Relaxed structures from a DFT study of the aqueous cleavage of the Sb-O bond of Sb(OH)2-OSb(OH)2 (a cluster model of the native oxide of a III-V compound of Sb) by HF with H3O⁺; 3 further explicit waters, its parts already together

They can include metastable forms and fragments. Learned potentials proposed many of the starting structures.

The reactants' complex (1 F, 14 H, 9 O and 2 Sb atoms, charge +1, singlet), relaxed in B3LYP-D4 in a continuum of water:
26
pbc="F F F"
O -0.719 3.605 1.019
Sb -0.318 1.779 1.795
O -1.82 1.017 0.644
O 1.02 1.292 0.37
Sb 1.057 1.617 -1.611
O 0.266 3.429 -1.546
O -0.87 0.697 -1.804
F -0.713 -1.713 -1.982
O 1.8 -2.077 -1.504
O -1.719 -1.774 0.515
O 0.302 -2.162 2.212
O 2.086 -1.031 0.796
H -0.367 4.322 1.575
H -2.69 1.391 0.865
H -0.146 3.616 -0.665
H -0.809 -0.358 -1.923
H -1.364 -1.859 -0.402
H 2.298 -1.596 -2.183
H -1.379 0.848 -0.952
H 0.833 -1.955 -1.737
H -1.843 -0.804 0.623
H -0.487 -2.095 1.598
H 1.406 -1.527 1.401
H 0.447 -3.109 2.359
H 1.716 -0.089 0.681
H 2.011 -1.465 -0.144

The products' complex (1 F, 14 H, 9 O and 2 Sb atoms, charge +1, singlet), relaxed in B3LYP-D4 in a continuum of water:
26
pbc="F F F"
O -1.94 -0.214 -1.213
Sb -0.507 -1.277 -2.204
O 0.623 -1.565 -0.593
O 0.431 0.484 -2.61
Sb 0.24 1.975 1.433
O -1.456 0.745 1.109
O 1.522 0.625 0.735
F 0.331 0.941 3.202
O -1.435 -1.178 2.808
O 2.88 1.148 -1.55
O -0.451 -3.191 1.292
O -0.145 2.479 -0.907
H -2.795 -0.678 -1.197
H 0.879 -0.742 -0.093
H -1.511 -0.053 1.758
H 2.065 0.947 -0.034
H 0.26 -3.721 1.681
H 0.308 0.754 -3.537
H -1.045 -1.958 2.329
H -0.694 -0.774 3.297
H 2.07 0.907 -2.059
H 3.046 2.078 -1.766
H -1.62 0.386 0.161
H -0.018 -2.649 0.582
H 0.008 1.733 -1.552
H -1.046 2.8 -1.072

An intermediate (1 F, 14 H, 9 O and 2 Sb atoms, charge +1, singlet), relaxed in B3LYP-D4 in a continuum of water:
26
pbc="F F F"
O -0.818 3.358 0.74
Sb -0.476 1.551 1.601
O -2.191 0.806 0.801
O 0.54 0.836 0.031
Sb 0.235 0.84 -1.967
O -1.739 1.085 -1.914
O 0.219 3.296 -1.705
F -0.072 -1.264 -1.823
O 2.176 -2.562 -1.191
O -1.647 -1.877 0.343
O 0.22 -2.19 2.247
O 2.049 -1.059 0.889
H -0.553 4.086 1.329
H -2.978 1.035 1.325
H -2.074 1.004 -0.991
H -0.142 3.45 -0.786
H -1.102 -1.76 -0.464
H 2.889 -2.371 -1.82
H 1.125 3.646 -1.695
H 1.361 -2.171 -1.585
H -1.956 -0.962 0.539
H -0.518 -2.147 1.574
H 1.371 -1.562 1.49
H 0.359 -3.133 2.429
H 1.51 -0.265 0.521
H 2.212 -1.67 0.083

An intermediate (1 F, 14 H, 9 O and 2 Sb atoms, charge +1, singlet), relaxed in B3LYP-D4 in a continuum of water:
26
pbc="F F F"
O -0.548 3.417 0.589
Sb -0.162 1.695 1.565
O -1.986 0.976 1.084
O 0.54 0.791 -0.155
Sb -0.159 0.65 -2.123
O -2.049 1.002 -1.665
O 0.006 3.062 -1.985
F -0.46 -1.391 -1.675
O 1.961 -2.62 -1.609
O -1.576 -1.78 0.807
O 0.626 -1.916 2.414
O 2.244 -0.906 0.5
H -0.074 4.168 0.988
H -2.683 1.278 1.693
H -2.189 1.007 -0.688
H -0.182 3.311 -1.035
H -1.193 -1.749 -0.094
H 1.03 -2.323 -1.705
H 0.914 3.359 -2.164
H 1.907 -3.561 -1.379
H -1.839 -0.847 0.968
H -0.202 -1.938 1.865
H 1.753 -1.345 1.245
H 0.768 -2.83 2.703
H 1.298 0.067 0.085
H 2.258 -1.579 -0.227

An intermediate (1 F, 14 H, 9 O and 2 Sb atoms, charge +1, singlet), relaxed in B3LYP-D4 in a continuum of water:
26
pbc="F F F"
O -1.643 -0.404 1.147
Sb -1.705 -2.326 0.65
O 0.304 -2.369 0.286
O -2.093 -1.789 -1.287
Sb -1.012 -0.087 -2.708
O -1.463 1.11 -1.109
O 0.695 -0.698 -1.835
F 0.139 1.429 -3.442
O 0.416 2.751 -0.088
O 2.125 0.868 -0.427
O 1.975 -0.621 1.623
O 0.002 0.616 3.049
H -1.556 0.189 0.353
H 0.644 -3.279 0.238
H -2.337 1.525 -1.213
H 0.556 -1.403 -1.151
H -0.332 2.241 -0.496
H 1.528 1.686 -0.266
H -2.383 -2.54 -1.834
H 0.551 3.521 -0.662
H -0.221 0.243 3.915
H 1.58 0.278 -1.077
H 1.414 -1.322 1.21
H 2.123 0.314 0.455
H 1.356 -0.167 2.249
H -0.665 0.236 2.421
